Relaxed structures: P6/mmm MgB2(10-11) on R3c BiFeO3(11-20)

6 cells of MgB2(10-11) on 2 of BiFeO3(11-20), with [1-210] along [1-100]; the film is strained by +4.6% and +4.2% in the plane and −2.1% along its normal. The learned potential PET-MAD placed the film on the substrate, for up to three pairs of terminations. DFT then relaxed up to 6 Å on each side of the interface, with the rest of the substrate held and the rest of the film rigid, and the same atoms of each slab alone.

The interface (72 B, 28 Bi, 28 Fe, 36 Mg and 84 O atoms), relaxed in r2SCAN+rVV10:
248
Lattice="-5.5302 7.88 0 -5.6421 -7.88 0 0 0 44.8" pbc="T T F"
O -4.12 -5.546 6.9
O -4.064 2.334 6.9
O -7.563 -1.499 7.059
O -1.976 -1.499 7.059
O -5.107 -3.093 7.375
O -5.051 4.787 7.375
Bi -3.187 -3.768 7.747
Bi -3.131 4.112 7.747
Fe -5.971 -1.65 7.961
Fe -5.916 6.23 7.961
Fe -5.346 -5.827 8.187
Bi -8.552 0.006 8.19
Bi -2.966 0.006 8.19
O -10.904 0.144 8.181
O -5.317 0.144 8.181
Fe -5.289 2.053 8.187
O -6.713 -5.188 9.225
O -6.657 2.692 9.225
O -9.214 -1.735 9.324
O -3.628 -1.735 9.324
O -3.98 -5.224 9.55
O -3.924 2.657 9.55
O -6.431 -1.828 9.789
O -6.375 6.052 9.789
O -7.8 0.372 10.427
O -2.214 0.372 10.427
Bi -5.577 -3.923 10.805
Fe -8.113 -1.811 10.832
Fe -2.527 -1.811 10.832
Bi -5.58 -0.035 10.844
Fe -8.06 2.246 10.777
Fe -2.474 2.246 10.777
Bi -5.521 3.957 10.805
Bi -5.525 7.845 10.844
O -7.856 -3.686 11.194
O -7.8 4.194 11.194
O -6.319 -5.767 11.925
O -6.263 2.113 11.925
O -9.471 -1.316 12.127
O -3.885 -1.316 12.127
O -6.679 -1.29 12.308
O -1.093 -1.29 12.308
O -9.062 2.106 12.455
O -3.476 2.106 12.455
O -5.033 -3.635 13.196
O -4.977 4.245 13.196
Fe -5.309 -5.686 13.579
Bi -8.368 -3.913 13.579
Fe -5.281 -1.746 13.579
Bi -8.34 0.027 13.579
Bi -2.754 0.027 13.579
Fe -5.253 2.194 13.579
Bi -8.312 3.967 13.579
Fe -5.225 6.134 13.579
O -10.591 0.304 13.963
O -5.005 0.305 13.963
O -9.091 -1.834 14.704
O -3.504 -1.834 14.704
O -6.707 -5.229 14.85
O -6.651 2.651 14.85
O -3.914 -5.229 15.088
O -3.858 2.651 15.088
O -6.297 -1.834 15.234
O -6.242 6.046 15.234
O -7.798 0.304 15.975
O -2.212 0.305 15.975
Bi -5.575 -3.913 16.358
Fe -8.074 -1.746 16.358
Fe -2.488 -1.746 16.358
Bi -11.133 0.027 16.358
Bi -5.547 0.027 16.358
Fe -8.046 2.194 16.358
Fe -2.46 2.194 16.358
Bi -5.519 3.967 16.358
O -7.826 -3.635 16.742
O -7.77 4.245 16.742
O -6.325 -5.774 17.483
O -6.269 2.106 17.483
O -9.472 -1.29 17.629
O -3.886 -1.29 17.629
O -6.679 -1.29 17.866
O -1.093 -1.29 17.866
O -9.062 2.106 18.013
O -3.476 2.106 18.013
O -5.033 -3.635 18.754
O -4.977 4.245 18.754
Fe -5.309 -5.686 19.137
Bi -8.368 -3.913 19.137
Fe -5.281 -1.746 19.137
Bi -8.34 0.027 19.137
Bi -2.754 0.027 19.137
Fe -5.253 2.194 19.137
Bi -8.312 3.967 19.137
Fe -5.225 6.134 19.137
O -10.591 0.304 19.521
O -5.005 0.305 19.521
O -9.091 -1.834 20.262
O -3.504 -1.834 20.262
O -6.726 -5.213 20.406
O -6.601 2.634 20.499
O -3.894 -5.207 20.641
O -3.828 2.635 20.64
O -6.274 -1.784 20.827
O -6.257 5.911 20.802
O -7.795 0.338 21.474
O -2.146 0.255 21.556
Bi -5.534 0.107 21.828
Bi -5.604 4.086 21.828
Bi -5.59 -3.861 21.874
Fe -2.502 -1.747 21.946
Fe -8.075 -1.625 21.868
Fe -2.465 2.156 21.937
Fe -8.122 2.224 22.002
Bi -5.605 -7.761 22.145
O -7.858 -3.599 22.291
O -7.755 4.224 22.374
O -4.037 -1.387 22.935
O -6.348 -5.828 23.035
O -6.64 -1.078 23.439
O -9.357 1.611 23.416
O -6.574 1.914 23.363
O -9.184 -1.461 23.563
O -1.009 -1.233 23.613
O -3.44 2.174 23.661
O -5.566 -3.502 24.177
Bi -8.426 -3.471 24.376
O -4.959 4.155 24.353
Fe -5.09 -1.686 24.469
Bi -8.039 0.21 24.55
Fe -5.152 2.168 24.574
Fe -5.149 -5.325 24.658
Bi -2.636 0.201 24.953
Bi -8.174 3.993 25.13
Fe -5.872 5.629 25.105
O -4.904 0.259 25.17
O -3.441 -1.9 25.56
O -9.956 1.261 26.269
O -8.121 -1.521 26.411
O -5.275 2.487 26.508
O -6.261 -4.242 26.559
Mg -5.14 0.568 27.234
B -8.962 1.842 27.189
B -6.025 5.81 27.227
B -5.308 -3.475 27.255
B -7.168 -0.87 27.288
B -2.379 0.591 27.326
B -4.266 3.161 27.306
Mg -9.728 -0.649 27.369
Mg -6.049 -5.991 27.468
Mg -7.852 -3.312 27.483
Mg -3.275 -1.95 27.539
Mg -6.809 3.23 27.597
B -1.158 -0.538 27.73
B -3.799 -4.374 27.774
B -7.616 0.797 27.836
B -5.782 -1.828 27.885
B -2.939 2.123 27.869
B -4.75 4.77 27.86
B -2.943 -3.746 29.212
B -4.841 -1.14 29.215
B -6.68 1.448 29.223
B -5.736 -7.682 29.269
B -1.977 2.795 29.296
B -3.832 5.44 29.257
Mg -2.805 0.295 29.634
Mg -9.209 1.645 29.617
Mg -6.431 5.557 29.616
Mg -5.539 -3.596 29.665
Mg -7.398 -1.002 29.654
Mg -4.585 2.911 29.674
B -6.267 -6.095 29.898
B -8.12 -3.478 29.926
B -3.436 -2.143 29.934
B -9.962 -0.842 29.896
B -5.304 0.477 29.91
B -7.137 3.097 29.95
B -5.334 -5.434 31.335
B -7.185 -2.816 31.345
B -2.54 -1.507 31.327
B -9.046 -0.17 31.34
B -4.394 1.114 31.323
B -6.234 3.74 31.336
Mg -3.246 -3.97 31.654
Mg -5.085 -1.334 31.659
Mg -0.446 -0.044 31.671
Mg -6.942 1.281 31.658
Mg -2.286 2.582 31.685
Mg -4.131 5.217 31.67
B -5.825 -3.82 32.026
B -7.668 -1.193 32.026
B -3.004 0.12 32.026
B -9.512 1.433 32.026
B -4.847 2.747 32.026
B -6.691 5.373 32.026
B -4.912 -3.181 33.398
B -6.755 -0.554 33.398
B -2.091 0.759 33.398
B -8.598 2.073 33.398
B -3.934 3.386 33.398
B -5.777 6.013 33.398
Mg -5.642 -5.651 33.732
Mg -7.485 -3.024 33.732
Mg -2.821 -1.711 33.732
Mg -9.328 -0.398 33.732
Mg -4.664 0.916 33.732
Mg -6.507 3.542 33.732
B -3.535 -4.174 34.091
B -5.378 -1.547 34.091
B -0.714 -0.234 34.091
B -7.222 1.079 34.091
B -2.557 2.393 34.091
B -4.401 5.019 34.091
B -5.451 -7.479 35.487
B -7.294 -4.852 35.487
B -2.63 -3.539 35.487
B -9.138 -2.225 35.487
B -4.473 -0.912 35.487
B -6.317 1.715 35.487
Mg -5.202 -3.381 35.725
Mg -7.045 -0.754 35.725
Mg -2.38 0.559 35.725
Mg -8.888 1.872 35.725
Mg -4.224 3.186 35.725
Mg -6.067 5.812 35.725
B -5.975 -5.888 36.169
B -7.818 -3.261 36.169
B -3.154 -1.948 36.169
B -9.662 -0.635 36.169
B -4.997 0.678 36.169
B -6.841 3.305 36.169
B -5.046 -5.235 37.743
B -6.89 -2.609 37.743
B -2.225 -1.295 37.743
B -8.733 0.018 37.743
B -4.069 1.332 37.743
B -5.912 3.958 37.743
Mg -2.994 -3.793 37.892
Mg -4.838 -1.166 37.892
Mg -0.173 0.147 37.892
Mg -6.681 1.46 37.892
Mg -2.016 2.774 37.892
Mg -3.86 5.4 37.892
B -5.646 -3.695 38.039
B -7.49 -1.069 38.039
B -2.825 0.245 38.039
B -9.333 1.558 38.039
B -4.669 2.871 38.039
B -6.512 5.498 38.039

The slab of R3c BiFeO3(11-20) alone (28 Bi, 28 Fe and 84 O atoms), relaxed in r2SCAN+rVV10:
140
Lattice="-5.5302 7.88 0 -5.6421 -7.88 0 0 0 32" pbc="T T F"
O -4.12 -5.546 6.528
O -4.064 2.334 6.528
O -7.563 -1.499 6.687
O -1.976 -1.499 6.687
O -5.107 -3.093 7.003
O -5.051 4.787 7.003
Bi -3.187 -3.768 7.375
Bi -3.131 4.112 7.375
Fe -5.971 -1.65 7.589
Fe -5.916 6.23 7.589
Fe -5.346 -5.827 7.815
Bi -8.552 0.006 7.818
Bi -2.966 0.006 7.818
O -10.904 0.144 7.809
O -5.317 0.144 7.809
Fe -5.289 2.053 7.815
O -6.713 -5.188 8.853
O -6.657 2.692 8.853
O -9.214 -1.735 8.952
O -3.628 -1.735 8.952
O -3.98 -5.224 9.178
O -3.924 2.657 9.178
O -6.431 -1.828 9.417
O -6.375 6.052 9.417
O -7.8 0.372 10.055
O -2.214 0.372 10.055
Bi -5.577 -3.923 10.433
Fe -8.06 2.246 10.405
Fe -2.474 2.246 10.405
Bi -5.521 3.957 10.433
Fe -8.113 -1.811 10.46
Fe -2.527 -1.811 10.46
Bi -5.58 -0.035 10.472
Bi -5.525 7.845 10.472
O -7.856 -3.686 10.822
O -7.8 4.194 10.822
O -6.319 -5.767 11.553
O -6.263 2.113 11.553
O -9.471 -1.316 11.755
O -3.885 -1.316 11.755
O -6.679 -1.29 11.936
O -1.093 -1.29 11.936
O -9.062 2.106 12.083
O -3.476 2.106 12.083
O -5.033 -3.635 12.824
O -4.977 4.245 12.824
Fe -5.309 -5.686 13.207
Bi -8.368 -3.913 13.207
Fe -5.281 -1.746 13.207
Bi -8.34 0.027 13.207
Bi -2.754 0.027 13.207
Fe -5.253 2.194 13.207
Bi -8.312 3.967 13.207
Fe -5.225 6.134 13.207
O -10.591 0.304 13.591
O -5.005 0.305 13.591
O -9.091 -1.834 14.332
O -3.504 -1.834 14.332
O -6.707 -5.229 14.478
O -6.651 2.651 14.478
O -3.914 -5.229 14.716
O -3.858 2.651 14.716
O -6.297 -1.834 14.862
O -6.242 6.046 14.862
O -7.798 0.304 15.603
O -2.212 0.305 15.603
Bi -5.575 -3.913 15.986
Fe -8.074 -1.746 15.986
Fe -2.488 -1.746 15.986
Bi -11.133 0.027 15.986
Bi -5.547 0.027 15.986
Fe -8.046 2.194 15.986
Fe -2.46 2.194 15.986
Bi -5.519 3.967 15.986
O -7.826 -3.635 16.37
O -7.77 4.245 16.37
O -6.325 -5.774 17.111
O -6.269 2.106 17.111
O -9.472 -1.29 17.257
O -3.886 -1.29 17.257
O -6.679 -1.29 17.494
O -1.093 -1.29 17.494
O -9.062 2.106 17.641
O -3.476 2.106 17.641
O -5.033 -3.635 18.382
O -4.977 4.245 18.382
Fe -5.309 -5.686 18.765
Bi -8.368 -3.913 18.765
Fe -5.281 -1.746 18.765
Bi -8.34 0.027 18.765
Bi -2.754 0.027 18.765
Fe -5.253 2.194 18.765
Bi -8.312 3.967 18.765
Fe -5.225 6.134 18.765
O -10.591 0.304 19.149
O -5.005 0.305 19.149
O -9.091 -1.834 19.89
O -3.504 -1.834 19.89
O -6.639 2.713 20.02
O -6.716 -5.214 20.062
O -3.897 -5.261 20.259
O -3.865 2.702 20.298
O -6.283 5.997 20.39
O -6.28 -1.883 20.453
O -7.794 0.288 21.091
O -2.22 0.309 21.141
Bi -5.648 -7.828 21.52
Bi -5.575 0.03 21.535
Bi -5.56 3.973 21.471
Bi -5.565 -3.938 21.584
Fe -2.506 -1.811 21.555
Fe -8.085 -1.674 21.619
Fe -8.062 2.176 21.577
Fe -2.472 2.183 21.568
O -7.841 4.2 21.962
O -7.748 -3.629 22.055
O -6.263 2.107 22.54
O -6.326 -5.864 22.648
O -9.562 -1.529 22.757
O -3.916 -1.272 22.782
O -1.179 -1.338 23.008
O -6.712 -1.158 23.097
O -9.047 1.88 23.194
O -3.557 2.305 23.212
O -5.315 -3.606 23.994
Fe -5.214 6.159 24.072
Bi -8.283 -3.917 24.239
Fe -5.258 -1.66 24.188
Fe -5.45 2.281 24.257
O -4.986 4.272 24.419
Fe -5.715 -5.933 24.536
Bi -3.112 -3.937 24.541
Bi -2.897 -0.017 24.469
O -4.975 0.456 24.646
O -10.781 0.037 24.773
Bi -8.47 0.736 24.906
O -7.031 2.332 25.236
O -1.717 2.318 25.276
O -3.741 -1.807 25.395
O -4.158 -5.521 25.661

The strained slab of P6/mmm MgB2(10-11) alone (72 B and 36 Mg atoms), relaxed in r2SCAN+rVV10:
108
Lattice="-5.5302 7.88 0 -5.6421 -7.88 0 0 0 24" pbc="T T F"
B -5.138 -3.171 6.609
B -6.981 -0.544 6.609
B -2.317 0.769 6.609
B -8.825 2.082 6.609
B -4.16 3.396 6.609
B -6.004 6.023 6.609
Mg -5.962 -5.71 6.804
Mg -7.805 -3.083 6.804
Mg -3.141 -1.77 6.804
Mg -9.649 -0.456 6.804
Mg -4.984 0.857 6.804
Mg -6.827 3.484 6.804
B -3.904 -4.267 6.913
B -5.747 -1.64 6.914
B -1.083 -0.327 6.913
B -7.59 0.986 6.913
B -2.926 2.3 6.914
B -4.77 4.926 6.913
B -5.814 -7.562 8.541
B -7.657 -4.935 8.541
B -2.993 -3.622 8.54
B -9.501 -2.309 8.54
B -4.836 -0.996 8.541
B -6.68 1.632 8.541
Mg -5.619 -3.508 8.96
Mg -7.463 -0.882 8.96
Mg -2.798 0.432 8.96
Mg -9.306 1.745 8.96
Mg -4.642 3.058 8.96
Mg -6.485 5.685 8.96
B -6.343 -5.981 9.19
B -8.186 -3.354 9.191
B -3.521 -2.041 9.191
B -10.03 -0.728 9.191
B -5.366 0.586 9.19
B -7.209 3.213 9.191
B -5.424 -5.335 10.614
B -7.268 -2.708 10.615
B -2.603 -1.395 10.615
B -9.111 -0.082 10.615
B -4.447 1.232 10.614
B -6.29 3.858 10.615
Mg -3.334 -3.865 10.972
Mg -5.177 -1.238 10.972
Mg -0.513 0.075 10.972
Mg -7.021 1.389 10.972
Mg -2.356 2.702 10.972
Mg -4.199 5.328 10.972
B -5.897 -3.704 11.318
B -7.74 -1.077 11.318
B -3.076 0.236 11.318
B -9.584 1.55 11.318
B -4.919 2.863 11.318
B -6.763 5.49 11.318
B -4.983 -3.064 12.69
B -6.827 -0.438 12.69
B -2.162 0.876 12.69
B -8.67 2.189 12.69
B -4.006 3.502 12.69
B -5.849 6.129 12.69
Mg -5.713 -5.535 13.023
Mg -7.557 -2.908 13.023
Mg -2.892 -1.595 13.023
Mg -9.4 -0.281 13.023
Mg -4.736 1.032 13.023
Mg -6.579 3.659 13.023
B -3.607 -4.058 13.383
B -5.45 -1.431 13.383
B -0.786 -0.118 13.383
B -7.294 1.196 13.383
B -2.629 2.509 13.383
B -4.473 5.136 13.383
B -5.523 -7.362 14.779
B -7.366 -4.736 14.779
B -2.702 -3.422 14.779
B -9.21 -2.109 14.779
B -4.545 -0.796 14.779
B -6.388 1.831 14.779
Mg -5.273 -3.265 15.016
Mg -7.117 -0.638 15.016
Mg -2.452 0.675 15.016
Mg -8.96 1.989 15.016
Mg -4.296 3.302 15.016
Mg -6.139 5.929 15.016
B -6.047 -5.772 15.46
B -7.89 -3.145 15.46
B -3.226 -1.832 15.46
B -9.734 -0.518 15.46
B -5.069 0.795 15.46
B -6.913 3.422 15.46
B -5.118 -5.119 17.035
B -6.961 -2.492 17.035
B -2.297 -1.179 17.035
B -8.805 0.135 17.035
B -4.14 1.448 17.035
B -5.984 4.075 17.035
Mg -3.066 -3.677 17.184
Mg -4.909 -1.05 17.184
Mg -0.245 0.263 17.184
Mg -6.753 1.577 17.184
Mg -2.088 2.89 17.184
Mg -3.932 5.517 17.184
B -5.718 -3.579 17.331
B -7.562 -0.952 17.331
B -2.897 0.361 17.331
B -9.405 1.674 17.331
B -4.74 2.988 17.331
B -6.584 5.614 17.331

The interface (72 B, 28 Bi, 28 Fe, 36 Mg and 84 O atoms), relaxed in r2SCAN+rVV10:
248
Lattice="-5.5302 7.88 0 -5.6421 -7.88 0 0 0 44.8" pbc="T T F"
O -9.992 -1.229 6.691
O -4.406 -1.229 6.691
O -9.219 2.045 7.047
O -3.633 2.045 7.047
O -5.086 -3.76 7.694
Bi -8.662 0.028 7.69
Bi -3.075 0.028 7.69
O -5.03 4.12 7.694
Bi -8.365 3.88 7.945
Bi -2.779 3.88 7.945
Fe -5.168 -1.962 8.183
Fe -5.112 5.918 8.183
Fe -5.192 -5.581 8.307
Fe -5.136 2.299 8.307
O -10.581 0.458 8.617
O -4.995 0.458 8.617
O -9.097 -1.979 9.19
O -3.511 -1.979 9.19
O -6.768 -5.181 9.287
O -6.712 2.699 9.287
O -3.821 -5.058 9.613
O -6.327 -1.786 9.628
O -3.765 2.822 9.613
O -6.271 6.094 9.628
O -7.799 0.312 10.452
O -2.213 0.312 10.452
Bi -5.636 -7.803 10.833
Fe -8.101 -1.69 10.774
Fe -2.515 -1.69 10.774
Bi -5.58 0.077 10.833
Fe -8.009 2.195 10.813
Fe -2.423 2.195 10.813
Bi -5.616 -3.778 10.913
Bi -5.56 4.102 10.913
O -7.796 -3.574 11.231
O -7.74 4.306 11.231
O -6.344 -5.706 11.936
O -6.288 2.174 11.936
O -9.471 -1.329 12.098
O -3.885 -1.329 12.098
O -6.679 -1.29 12.298
O -1.093 -1.29 12.298
O -9.062 2.106 12.444
O -3.476 2.106 12.444
O -5.033 -3.635 13.185
O -4.977 4.245 13.185
Fe -5.309 -5.686 13.569
Bi -8.368 -3.913 13.569
Fe -5.281 -1.746 13.569
Bi -8.34 0.027 13.569
Bi -2.754 0.027 13.569
Fe -5.253 2.194 13.569
Bi -8.312 3.967 13.569
Fe -5.225 6.134 13.569
O -10.591 0.304 13.952
O -5.005 0.305 13.952
O -9.091 -1.834 14.693
O -3.504 -1.834 14.693
O -6.707 -5.229 14.84
O -6.651 2.651 14.84
O -3.914 -5.229 15.077
O -3.858 2.651 15.077
O -6.297 -1.834 15.223
O -6.242 6.046 15.223
O -7.798 0.304 15.964
O -2.212 0.305 15.964
Bi -5.575 -3.913 16.348
Fe -8.074 -1.746 16.348
Fe -2.488 -1.746 16.348
Bi -11.133 0.027 16.348
Bi -5.547 0.027 16.348
Fe -8.046 2.194 16.348
Fe -2.46 2.194 16.348
Bi -5.519 3.967 16.348
O -7.826 -3.635 16.732
O -7.77 4.245 16.732
O -6.325 -5.774 17.472
O -6.269 2.106 17.472
O -9.472 -1.29 17.619
O -3.886 -1.29 17.619
O -6.679 -1.29 17.856
O -1.093 -1.29 17.856
O -9.062 2.106 18.003
O -3.476 2.106 18.003
O -5.033 -3.635 18.743
O -4.977 4.245 18.743
Fe -5.309 -5.686 19.127
Bi -8.368 -3.913 19.127
Fe -5.281 -1.746 19.127
Bi -8.34 0.027 19.127
Bi -2.754 0.027 19.127
Fe -5.253 2.194 19.127
Bi -8.312 3.967 19.127
Fe -5.225 6.134 19.127
O -10.591 0.304 19.511
O -5.005 0.305 19.511
O -9.091 -1.834 20.251
O -3.504 -1.834 20.251
O -6.622 2.694 20.374
O -6.633 -5.629 20.532
O -3.853 -5.256 20.621
O -3.826 2.646 20.592
O -6.318 -1.815 20.76
O -6.231 6.067 20.815
O -2.298 0.234 21.63
O -7.804 0.298 21.595
Bi -5.766 -7.379 21.712
Fe -2.455 -1.721 21.843
Bi -5.553 4.025 21.777
Fe -8.242 -1.594 21.977
Bi -5.61 -0.053 21.97
Fe -2.551 2.222 21.998
Fe -8.123 2.255 22.025
O -7.938 -3.598 22.249
Bi -5.654 -3.477 22.241
O -7.661 4.257 22.255
O -4.026 -1.951 22.902
O -6.344 2.061 22.965
O -6.608 -5.883 23.255
O -6.608 -1.572 23.338
O -9.542 -1.608 23.363
O -9.134 2.298 23.641
O -3.661 2.405 23.614
O -1.502 -1.333 23.962
Bi -8.605 -3.54 24.384
Bi -3.145 -3.236 24.476
Fe -5.367 2.425 24.499
O -5.231 4.31 24.511
Fe -5.266 -5.801 24.593
O -5.39 -3.748 24.572
Fe -5.287 6.349 24.682
Bi -2.614 0.211 25.172
Fe -5.954 -1.832 25.312
O -10.656 0.316 25.32
Bi -7.933 0.41 25.323
O -4.089 -1.375 25.564
O -5.771 1.038 25.627
O -2.702 3.126 26.6
O -4.551 5.791 26.569
O -3.532 -3.606 26.813
B -4.645 -4.222 27.424
B -6.632 -1.603 27.353
Mg -10.514 -0.212 27.353
B -3.67 2.475 27.427
B -5.506 5.082 27.413
Mg -3.851 -1.718 27.538
B -1.925 -0.224 27.461
B -8.441 1.088 27.509
Mg -6.729 -5.505 27.612
Mg -8.604 -2.942 27.603
Mg -5.663 1.034 27.596
Mg -7.472 3.591 27.703
B -6.021 -3.126 27.927
B -7.803 -0.456 27.905
B -4.23 -5.817 28.035
B -1.333 -1.759 27.995
B -3.183 0.847 28.028
B -5.053 3.46 28.026
B -5.132 -6.437 29.413
B -6.961 -3.762 29.387
B -2.277 -2.455 29.429
B -8.836 -1.163 29.428
B -4.124 0.133 29.405
B -5.955 2.781 29.404
Mg -6.162 -1.297 29.738
Mg -4.37 -3.94 29.817
Mg -1.511 0.044 29.772
Mg -8.021 1.343 29.797
Mg -3.394 2.65 29.821
Mg -5.232 5.283 29.799
B -8.299 -2.748 30.049
B -6.471 -5.387 30.075
B -3.65 -1.462 30.055
B -10.147 -0.152 30.055
B -5.491 1.17 30.069
B -7.335 3.812 30.087
B -4.562 -2.118 31.485
B -6.397 0.5 31.478
B -1.748 1.848 31.484
B -8.251 3.155 31.495
B -3.584 4.485 31.488
B -5.418 7.081 31.489
Mg -4.826 -6.212 31.82
Mg -6.664 -3.571 31.815
Mg -1.981 -2.245 31.826
Mg -8.492 -0.937 31.82
Mg -3.83 0.367 31.819
Mg -5.685 2.997 31.821
B -4.085 -3.724 32.178
B -5.928 -1.097 32.178
B -1.264 0.216 32.178
B -7.772 1.53 32.178
B -3.107 2.843 32.178
B -4.951 5.47 32.178
B -4.998 -4.363 33.549
B -6.842 -1.736 33.549
B -2.177 -0.423 33.549
B -8.685 0.89 33.549
B -4.021 2.204 33.549
B -5.864 4.83 33.549
Mg -4.269 -1.893 33.883
Mg -6.112 0.734 33.883
Mg -1.447 2.047 33.883
Mg -7.955 3.361 33.883
Mg -3.291 4.674 33.883
Mg -5.134 7.301 33.883
B -4.532 -5.997 34.242
B -6.375 -3.37 34.242
B -1.711 -2.057 34.242
B -8.219 -0.743 34.242
B -3.554 0.57 34.242
B -5.397 3.197 34.242
B -5.437 -6.632 35.639
B -7.28 -4.005 35.639
B -2.616 -2.692 35.639
B -9.124 -1.378 35.639
B -4.459 -0.065 35.639
B -6.303 2.561 35.639
Mg -4.709 -4.163 35.876
Mg -6.552 -1.536 35.876
Mg -1.888 -0.223 35.876
Mg -8.395 1.091 35.876
Mg -3.731 2.404 35.876
Mg -5.574 5.03 35.876
B -6.756 -5.596 36.32
B -8.6 -2.969 36.32
B -3.935 -1.656 36.32
B -10.443 -0.342 36.32
B -5.779 0.971 36.32
B -7.622 3.598 36.32
B -4.864 -2.309 37.894
B -6.707 0.318 37.894
B -2.043 1.631 37.894
B -8.551 2.945 37.894
B -3.886 4.258 37.894
B -5.73 6.885 37.894
Mg -5.073 -6.377 38.044
Mg -6.916 -3.751 38.044
Mg -2.252 -2.437 38.044
Mg -8.759 -1.124 38.044
Mg -4.095 0.189 38.044
Mg -5.938 2.816 38.044
B -4.264 -3.848 38.191
B -6.107 -1.222 38.191
B -1.443 0.092 38.191
B -7.95 1.405 38.191
B -3.286 2.718 38.191
B -5.129 5.345 38.191
